Relaxed structures from a DFT study of an ordered alloy with Ga on 1 of 6 Al sites in AlN (P63mc); wurtzite structure, neutral Al5GaN6 cell of symmetry P31m, in tension along [0001]

They can include metastable forms, forms that only their symmetry keeps from distorting, and reference structures, such as a clean host or a free molecule. Many lattices were held, and may come from another functional.

The crystal with its guest (Al5GaN6), relaxed in r2SCAN with its tensile strain held at 1% and its other strains free:
{"group": "P31m", "cell": {"a": 5.389, "c": 5.068}, "sites": [["Al", "2b", "1/3", "2/3", 0.9995], ["Al", "3c", 0, 0.3356, 0.499], ["Ga", "1a", 0, 0, 0.9999], ["N", "1a", 0, 0, 0.3896], ["N", "2b", "1/3", "2/3", 0.3759], ["N", "3c", 0, 0.3424, 0.8749]]}

The crystal with its guest (Al5GaN6), relaxed in r2SCAN with its tensile strain held at 2.5% and its other strains free:
{"group": "P31m", "cell": {"a": 5.376, "c": 5.143}, "sites": [["Al", "2b", "1/3", "2/3", 0.0006], ["Al", "3c", 0, 0.3357, 0.5003], ["Ga", "1a", 0, 0, 0.0015], ["N", "1a", 0, 0, 0.3886], ["N", "2b", "1/3", "2/3", 0.3746], ["N", "3c", 0, 0.3424, 0.8736]]}

The crystal with its guest (Al5GaN6), relaxed in r2SCAN with its tensile strain held at 5% and its other strains free:
{"group": "P31m", "cell": {"a": 5.358, "c": 5.269}, "sites": [["Al", "2b", "1/3", "2/3", 0.0019], ["Al", "3c", 0, 0.3358, 0.5018], ["Ga", "1a", 0, 0, 0.0032], ["N", "1a", 0, 0, 0.3871], ["N", "2b", "1/3", "2/3", 0.373], ["N", "3c", 0, 0.3423, 0.8721]]}

The crystal with its guest (Al5GaN6), relaxed in r2SCAN with its tensile strain held at 7.5% and its other strains free:
{"group": "P31m", "cell": {"a": 5.344, "c": 5.394}, "sites": [["Al", "2b", "1/3", "2/3", 0.0026], ["Al", "3c", 0, 0.3358, 0.5026], ["Ga", "1a", 0, 0, 0.0043], ["N", "1a", 0, 0, 0.3868], ["N", "2b", "1/3", "2/3", 0.3722], ["N", "3c", 0, 0.3423, 0.8712]]}

The crystal with its guest (Al5GaN6), relaxed in r2SCAN with its tensile strain held at 10% and its other strains free:
{"group": "P31m", "cell": {"a": 5.335, "c": 5.52}, "sites": [["Al", "2b", "1/3", "2/3", 0.0029], ["Al", "3c", 0, 0.3356, 0.5022], ["Ga", "1a", 0, 0, 0.0031], ["N", "1a", 0, 0, 0.387], ["N", "2b", "1/3", "2/3", 0.3729], ["N", "3c", 0, 0.3425, 0.8712]]}

The crystal with its guest (Al5GaN6), relaxed in r2SCAN with its tensile strain held at 12.5% and its other strains free:
{"group": "P31m", "cell": {"a": 5.331, "c": 5.645}, "sites": [["Al", "2b", "1/3", "2/3", 0.0013], ["Al", "3c", 0, 0.3357, 0.501], ["Ga", "1a", 0, 0, 0.0006], ["N", "1a", 0, 0, 0.3899], ["N", "2b", "1/3", "2/3", 0.3739], ["N", "3c", 0, 0.3426, 0.8727]]}

The crystal with its guest (Al5GaN6), relaxed in r2SCAN with its tensile strain held at 17.5% and its other strains free:
{"group": "P31m", "cell": {"a": 5.351, "c": 5.896}, "sites": [["Al", "2b", "1/3", "2/3", 0.0029], ["Al", "3c", 0, 0.3477, 0.5059], ["Ga", "1a", 0, 0, 0.8589], ["N", "1a", 0, 0, 0.5022], ["N", "2b", "1/3", "2/3", 0.3775], ["N", "3c", 0, 0.3597, 0.8742]]}

The crystal with its guest (Al5GaN6), relaxed in r2SCAN with its tensile strain held at 16.25% and its other strains free:
{"group": "P31m", "cell": {"a": 5.334, "c": 5.833}, "sites": [["Al", "2b", "1/3", "2/3", 0.9982], ["Al", "3c", 0, 0.3357, 0.4966], ["Ga", "1a", 0, 0, 0.9901], ["N", "1a", 0, 0, 0.3979], ["N", "2b", "1/3", "2/3", 0.3783], ["N", "3c", 0, 0.3435, 0.8771]]}

The crystal with its guest (Al5GaN6), relaxed in r2SCAN with its tensile strain held at 15% and its other strains free:
{"group": "P31m", "cell": {"a": 5.331, "c": 5.771}, "sites": [["Al", "2b", "1/3", "2/3", 0.0005], ["Al", "3c", 0, 0.3358, 0.4984], ["Ga", "1a", 0, 0, 0.9922], ["N", "1a", 0, 0, 0.3964], ["N", "2b", "1/3", "2/3", 0.376], ["N", "3c", 0, 0.3435, 0.8751]]}

The crystal with its guest (Al5GaN6), relaxed in PBEsol with its tensile strain held at 1% and its other strains free:
{"group": "P31m", "cell": {"a": 5.401, "c": 5.078}, "sites": [["Al", "2b", "1/3", "2/3", 0.9995], ["Al", "3c", 0, 0.3354, 0.499], ["Ga", "1a", 0, 0, 0.0003], ["N", "1a", 0, 0, 0.3886], ["N", "2b", "1/3", "2/3", 0.376], ["N", "3c", 0, 0.3414, 0.8751]]}

The crystal with its guest (Al5GaN6), relaxed in PBEsol with its tensile strain held at 2.5% and its other strains free:
{"group": "P31m", "cell": {"a": 5.386, "c": 5.153}, "sites": [["Al", "2b", "1/3", "2/3", 0.0008], ["Al", "3c", 0, 0.3355, 0.5003], ["Ga", "1a", 0, 0, 0.0018], ["N", "1a", 0, 0, 0.3874], ["N", "2b", "1/3", "2/3", 0.3746], ["N", "3c", 0, 0.3414, 0.8737]]}

The crystal with its guest (Al5GaN6), relaxed in PBEsol with its tensile strain held at 5% and its other strains free:
{"group": "P31m", "cell": {"a": 5.366, "c": 5.279}, "sites": [["Al", "2b", "1/3", "2/3", 0.0024], ["Al", "3c", 0, 0.3355, 0.502], ["Ga", "1a", 0, 0, 0.0037], ["N", "1a", 0, 0, 0.3856], ["N", "2b", "1/3", "2/3", 0.373], ["N", "3c", 0, 0.3415, 0.872]]}

The crystal with its guest (Al5GaN6), relaxed in PBEsol with its tensile strain held at 7.5% and its other strains free:
{"group": "P31m", "cell": {"a": 5.352, "c": 5.404}, "sites": [["Al", "2b", "1/3", "2/3", 0.0032], ["Al", "3c", 0, 0.3356, 0.5028], ["Ga", "1a", 0, 0, 0.0049], ["N", "1a", 0, 0, 0.3852], ["N", "2b", "1/3", "2/3", 0.372], ["N", "3c", 0, 0.3414, 0.871]]}

The crystal with its guest (Al5GaN6), relaxed in PBEsol with its tensile strain held at 10% and its other strains free:
{"group": "P31m", "cell": {"a": 5.342, "c": 5.53}, "sites": [["Al", "2b", "1/3", "2/3", 0.0032], ["Al", "3c", 0, 0.3355, 0.5029], ["Ga", "1a", 0, 0, 0.0039], ["N", "1a", 0, 0, 0.3853], ["N", "2b", "1/3", "2/3", 0.3721], ["N", "3c", 0, 0.3416, 0.8712]]}

The crystal with its guest (Al5GaN6), relaxed in PBEsol with its tensile strain held at 12.5% and its other strains free:
{"group": "P31m", "cell": {"a": 5.335, "c": 5.656}, "sites": [["Al", "2b", "1/3", "2/3", 0.0027], ["Al", "3c", 0, 0.3356, 0.5021], ["Ga", "1a", 0, 0, 0.0024], ["N", "1a", 0, 0, 0.3869], ["N", "2b", "1/3", "2/3", 0.3729], ["N", "3c", 0, 0.3417, 0.8717]]}

The crystal with its guest (Al5GaN6), relaxed in PBEsol with its tensile strain held at 17.5% and its other strains free:
{"group": "P31m", "cell": {"a": 5.354, "c": 5.907}, "sites": [["Al", "2b", "1/3", "2/3", 0.0061], ["Al", "3c", 0, 0.3494, 0.5075], ["Ga", "1a", 0, 0, 0.8571], ["N", "1a", 0, 0, 0.5032], ["N", "2b", "1/3", "2/3", 0.3735], ["N", "3c", 0, 0.3598, 0.8733]]}

The crystal with its guest (Al5GaN6), relaxed in PBEsol with its tensile strain held at 15% and its other strains free:
{"group": "P31m", "cell": {"a": 5.336, "c": 5.781}, "sites": [["Al", "2b", "1/3", "2/3", 0.0016], ["Al", "3c", 0, 0.3356, 0.4997], ["Ga", "1a", 0, 0, 0.9956], ["N", "1a", 0, 0, 0.3919], ["N", "2b", "1/3", "2/3", 0.375], ["N", "3c", 0, 0.3424, 0.8741]]}

The crystal with its guest (Al5GaN6), relaxed in PBEsol with its tensile strain held at 16.88% and its other strains free:
{"group": "P31m", "cell": {"a": 5.339, "c": 5.876}, "sites": [["Al", "2b", "1/3", "2/3", 0.9985], ["Al", "3c", 0, 0.3356, 0.4968], ["Ga", "1a", 0, 0, 0.9916], ["N", "1a", 0, 0, 0.3954], ["N", "2b", "1/3", "2/3", 0.3784], ["N", "3c", 0, 0.3426, 0.877]]}

The crystal with its guest (Al5GaN6), relaxed in PBEsol with its tensile strain held at 16.25% and its other strains free:
{"group": "P31m", "cell": {"a": 5.338, "c": 5.844}, "sites": [["Al", "2b", "1/3", "2/3", 0.0023], ["Al", "3c", 0, 0.336, 0.4981], ["Ga", "1a", 0, 0, 0.9857], ["N", "1a", 0, 0, 0.3993], ["N", "2b", "1/3", "2/3", 0.3754], ["N", "3c", 0, 0.344, 0.8758]]}

The crystal with its guest (Al5GaN6), relaxed in RPBE with its tensile strain held at 1% and its other strains free:
{"group": "P31m", "cell": {"a": 5.464, "c": 5.142}, "sites": [["Al", "2b", "1/3", "2/3", 0.9995], ["Al", "3c", 0, 0.3358, 0.4991], ["Ga", "1a", 0, 0, 0.9999], ["N", "1a", 0, 0, 0.3905], ["N", "2b", "1/3", "2/3", 0.3757], ["N", "3c", 0, 0.3432, 0.8746]]}

The crystal with its guest (Al5GaN6), relaxed in RPBE with its tensile strain held at 2.5% and its other strains free:
{"group": "P31m", "cell": {"a": 5.451, "c": 5.219}, "sites": [["Al", "2b", "1/3", "2/3", 0.0006], ["Al", "3c", 0, 0.3358, 0.5003], ["Ga", "1a", 0, 0, 0.0013], ["N", "1a", 0, 0, 0.3895], ["N", "2b", "1/3", "2/3", 0.3745], ["N", "3c", 0, 0.3432, 0.8734]]}

The crystal with its guest (Al5GaN6), relaxed in RPBE with its tensile strain held at 5% and its other strains free:
{"group": "P31m", "cell": {"a": 5.434, "c": 5.346}, "sites": [["Al", "2b", "1/3", "2/3", 0.0018], ["Al", "3c", 0, 0.3359, 0.5015], ["Ga", "1a", 0, 0, 0.0029], ["N", "1a", 0, 0, 0.3886], ["N", "2b", "1/3", "2/3", 0.3732], ["N", "3c", 0, 0.3433, 0.872]]}

The crystal with its guest (Al5GaN6), relaxed in RPBE with its tensile strain held at 7.5% and its other strains free:
{"group": "P31m", "cell": {"a": 5.421, "c": 5.473}, "sites": [["Al", "2b", "1/3", "2/3", 0.0024], ["Al", "3c", 0, 0.336, 0.5022], ["Ga", "1a", 0, 0, 0.0035], ["N", "1a", 0, 0, 0.3886], ["N", "2b", "1/3", "2/3", 0.3725], ["N", "3c", 0, 0.3433, 0.8712]]}

The crystal with its guest (Al5GaN6), relaxed in RPBE with its tensile strain held at 10% and its other strains free:
{"group": "P31m", "cell": {"a": 5.411, "c": 5.601}, "sites": [["Al", "2b", "1/3", "2/3", 0.0019], ["Al", "3c", 0, 0.336, 0.5019], ["Ga", "1a", 0, 0, 0.0022], ["N", "1a", 0, 0, 0.3896], ["N", "2b", "1/3", "2/3", 0.3729], ["N", "3c", 0, 0.3434, 0.8716]]}

The crystal with its guest (Al5GaN6), relaxed in RPBE with its tensile strain held at 12.5% and its other strains free:
{"group": "P31m", "cell": {"a": 5.407, "c": 5.728}, "sites": [["Al", "2b", "1/3", "2/3", 0.0008], ["Al", "3c", 0, 0.3357, 0.5003], ["Ga", "1a", 0, 0, 0.9983], ["N", "1a", 0, 0, 0.3917], ["N", "2b", "1/3", "2/3", 0.375], ["N", "3c", 0, 0.3439, 0.8732]]}

The crystal with its guest (Al5GaN6), relaxed in RPBE with its tensile strain held at 15% and its other strains free:
{"group": "P31m", "cell": {"a": 5.411, "c": 5.855}, "sites": [["Al", "2b", "1/3", "2/3", 0.9977], ["Al", "3c", 0, 0.336, 0.4966], ["Ga", "1a", 0, 0, 0.9902], ["N", "1a", 0, 0, 0.3997], ["N", "2b", "1/3", "2/3", 0.3781], ["N", "3c", 0, 0.3443, 0.8768]]}

The crystal with its guest (Al5GaN6), relaxed in RPBE with its tensile strain held at 17.5% and its other strains free:
{"group": "P31m", "cell": {"a": 5.426, "c": 5.982}, "sites": [["Al", "2b", "1/3", "2/3", 0.0028], ["Al", "3c", 0, 0.3479, 0.5051], ["Ga", "1a", 0, 0, 0.8596], ["N", "1a", 0, 0, 0.5028], ["N", "2b", "1/3", "2/3", 0.3764], ["N", "3c", 0, 0.3603, 0.8754]]}

The crystal with its guest (Al5GaN6), relaxed in RPBE with its tensile strain held at 15.31% and its other strains free:
{"group": "P31m", "cell": {"a": 5.412, "c": 5.871}, "sites": [["Al", "2b", "1/3", "2/3", 0.9979], ["Al", "3c", 0, 0.3359, 0.4962], ["Ga", "1a", 0, 0, 0.9878], ["N", "1a", 0, 0, 0.4007], ["N", "2b", "1/3", "2/3", 0.3788], ["N", "3c", 0, 0.3447, 0.8772]]}

The crystal with its guest (Al5GaN6), relaxed in RPBE with its tensile strain held at 14.07% and its other strains free:
{"group": "P31m", "cell": {"a": 5.409, "c": 5.808}, "sites": [["Al", "2b", "1/3", "2/3", 0.0003], ["Al", "3c", 0, 0.3359, 0.4983], ["Ga", "1a", 0, 0, 0.9907], ["N", "1a", 0, 0, 0.3983], ["N", "2b", "1/3", "2/3", 0.3761], ["N", "3c", 0, 0.3447, 0.875]]}
